Relaxed structures: P-6m2 MoP(0001) on R-3m Sr3P2O8(0001)

3 cells of MoP(0001) on 1 of Sr3P2O8(0001), with [1-100] along [1-210]; the film is strained by −4.1% and −4.1% in the plane and +2.5% along its normal. The learned potential PET-MAD placed the film on the substrate, for up to three pairs of terminations. DFT then relaxed up to 6 Å on each side of the interface, with the rest of the substrate held and the rest of the film rigid, and the same atoms of each slab alone.

The interface (12 Mo, 24 O, 18 P and 9 Sr atoms), relaxed in r2SCAN+rVV10:
63
Lattice="5.3633 0 0 -2.6816 4.6447 0 0 0 44.8" pbc="T T F"
Sr -2.68 4.644 6.561
O 2.671 0.104 6.923
O 1.434 2.281 6.932
O 3.938 2.265 6.935
P 2.681 1.547 7.467
Sr 0.002 3.102 8.873
O 2.68 4.639 8.868
O 2.679 1.536 9.008
P 2.681 4.644 10.401
O 0.002 1.458 10.908
O -1.422 3.913 10.912
O 1.417 3.918 10.912
Sr 2.682 1.548 11.435
Sr 0 3.096 12.987
O 1.258 0.726 13.527
O 4.105 0.726 13.527
O 2.682 3.192 13.527
P 0 0 14.053
O 0 3.096 15.421
Sr 2.682 1.548 15.501
O 0 0 15.582
P 0 3.096 16.95
O -1.258 2.37 17.476
O 1.258 2.37 17.476
O 0 4.549 17.476
Sr 0 0 18.015
Sr 2.682 1.548 19.568
O -0.003 1.654 19.962
O 1.265 3.838 20.138
O -1.268 3.851 20.1
P -0.012 3.082 20.562
O -0.054 2.893 22.072
Sr 0.008 0.252 22.159
O 2.708 1.288 22.163
P 2.679 1.643 23.672
O 2.454 3.145 23.897
O 1.527 0.829 24.324
O 4.019 1.219 24.322
Sr 0.011 3.277 24.369
Mo 1.582 0.338 26.848
Mo 4.248 1.738 26.859
Mo 1.682 3.363 26.92
P 3.366 0.24 28.347
P 0.687 1.832 28.342
P -1.905 3.363 28.341
Mo 1.606 0.269 30.055
Mo 4.289 1.81 30.055
Mo 1.613 3.36 30.055
P 3.397 0.262 31.678
P 0.715 1.82 31.678
P 3.399 3.363 31.678
Mo 1.609 0.266 33.319
Mo 4.29 1.814 33.319
Mo 1.609 3.362 33.319
P 3.396 0.265 34.966
P 0.714 1.813 34.966
P 3.396 3.361 34.966
Mo 1.607 0.262 36.573
Mo 4.288 1.81 36.573
Mo 1.607 3.358 36.573
P 3.393 0.261 38.238
P 0.711 1.81 38.238
P 3.393 3.358 38.238

The slab of R-3m Sr3P2O8(0001) alone (24 O, 6 P and 9 Sr atoms), relaxed in r2SCAN+rVV10:
39
Lattice="5.3633 0 0 -2.6816 4.6447 0 0 0 32" pbc="T T F"
Sr -2.68 4.644 7.059
O 2.671 0.104 7.422
O 1.434 2.281 7.431
O 3.938 2.265 7.433
P 2.681 1.547 7.965
Sr 0.002 3.102 9.372
O 2.68 4.639 9.367
O 2.679 1.536 9.507
P 2.681 4.644 10.9
O 0.002 1.458 11.406
O -1.422 3.913 11.411
O 1.417 3.918 11.411
Sr 2.682 1.548 11.933
Sr 0 3.096 13.486
O 1.258 0.726 14.025
O 4.105 0.726 14.025
O 2.682 3.192 14.025
P 0 0 14.552
O 0 3.096 15.92
Sr 2.682 1.548 16
O 0 0 16.081
P 0 3.096 17.449
O -1.258 2.37 17.975
O 1.258 2.37 17.975
O 0 4.549 17.975
Sr 0 0 18.514
Sr 2.682 1.548 20.067
O 0 1.638 20.587
O -1.263 3.824 20.597
O 1.263 3.824 20.6
P -0.001 3.094 21.102
O 2.676 1.527 22.501
Sr 0.004 0.015 22.623
O -0.004 3.08 22.637
P 2.681 1.546 24.041
O 1.423 0.84 24.59
O 3.928 0.816 24.584
O 2.696 2.997 24.566
Sr 0 3.098 24.94

The strained slab of P-6m2 MoP(0001) alone (12 Mo and 12 P atoms), relaxed in r2SCAN+rVV10:
24
Lattice="5.3633 0 0 -2.6816 4.6447 0 0 0 25.6" pbc="T T F"
Mo 1.609 0.288 7.109
Mo 4.291 1.836 7.109
Mo 1.609 3.384 7.109
P 3.396 0.285 8.567
P 0.714 1.834 8.567
P 3.396 3.382 8.567
Mo 1.609 0.287 10.276
Mo 4.291 1.836 10.276
Mo 1.609 3.384 10.276
P 3.398 0.288 11.9
P 0.716 1.837 11.9
P 3.398 3.385 11.9
Mo 1.609 0.286 13.542
Mo 4.29 1.835 13.542
Mo 1.609 3.383 13.542
P 3.396 0.286 15.188
P 0.714 1.834 15.188
P 3.396 3.382 15.188
Mo 1.607 0.283 16.796
Mo 4.289 1.831 16.796
Mo 1.607 3.379 16.796
P 3.393 0.282 18.461
P 0.712 1.831 18.461
P 3.393 3.379 18.461

The interface (12 Mo, 24 O, 18 P and 9 Sr atoms), relaxed in r2SCAN+rVV10:
63
Lattice="5.3633 0 0 -2.6816 4.6447 0 0 0 46.08" pbc="T T F"
Sr -2.68 4.644 6.989
O 2.671 0.104 7.352
O 1.434 2.281 7.361
O 3.938 2.265 7.363
P 2.681 1.547 7.895
Sr 0.002 3.102 9.302
O 2.68 4.639 9.296
O 2.679 1.536 9.437
P 2.681 4.644 10.83
O 0.002 1.458 11.336
O -1.422 3.913 11.341
O 1.417 3.918 11.34
Sr 2.682 1.548 11.863
Sr 0 3.096 13.416
O 1.258 0.726 13.955
O 4.105 0.726 13.955
O 2.682 3.192 13.955
P 0 0 14.481
O 0 3.096 15.849
Sr 2.682 1.548 15.93
O 0 0 16.01
P 0 3.096 17.378
O -1.258 2.37 17.904
O 1.258 2.37 17.904
O 0 4.549 17.904
Sr 0 0 18.444
Sr 2.682 1.548 19.997
O 0.003 1.645 20.526
O -1.262 3.83 20.53
O 1.262 3.832 20.508
P 0.004 3.104 21.035
O 2.72 1.567 22.414
Sr 5.338 0.003 22.547
O 0.027 3.114 22.567
P 2.688 1.561 23.956
O 3.885 0.758 24.498
O 1.382 0.917 24.455
O 2.771 3.005 24.485
Sr 0.002 3.116 24.92
P 1.798 0.167 27.783
P -0.886 1.723 27.787
P 1.788 3.271 27.785
Mo 0.004 0.17 29.467
Mo 2.687 1.718 29.468
Mo 0.005 3.268 29.507
P 1.792 0.173 31.13
P -0.89 1.719 31.13
P 1.794 3.268 31.13
Mo 0.004 0.171 32.761
Mo 2.686 1.719 32.762
Mo 0.004 3.267 32.768
P 1.793 0.172 34.41
P -0.889 1.72 34.41
P 1.793 3.269 34.41
Mo 0.006 0.171 36.021
Mo 2.687 1.72 36.021
Mo 0.006 3.268 36.021
P 1.793 0.172 37.703
P -0.889 1.721 37.703
P 1.793 3.269 37.703
Mo 0.005 0.173 39.173
Mo 2.687 1.721 39.173
Mo 0.005 3.27 39.173

The strained slab of P-6m2 MoP(0001) alone (12 Mo and 12 P atoms), relaxed in r2SCAN+rVV10:
24
Lattice="5.3633 0 0 -2.6816 4.6447 0 0 0 25.6" pbc="T T F"
P 1.799 0.197 7.054
P -0.882 1.745 7.054
P 1.799 3.293 7.054
Mo 0.01 0.194 8.766
Mo 2.691 1.742 8.766
Mo 0.01 3.291 8.766
P 1.798 0.195 10.415
P -0.884 1.743 10.415
P 1.798 3.291 10.415
Mo 0.009 0.193 12.052
Mo 2.691 1.741 12.052
Mo 0.009 3.289 12.052
P 1.797 0.194 13.698
P -0.884 1.742 13.698
P 1.797 3.29 13.698
Mo 0.01 0.193 15.309
Mo 2.692 1.742 15.309
Mo 0.01 3.29 15.309
P 1.797 0.194 16.991
P -0.885 1.742 16.991
P 1.797 3.291 16.991
Mo 0.009 0.195 18.46
Mo 2.691 1.743 18.46
Mo 0.009 3.292 18.46
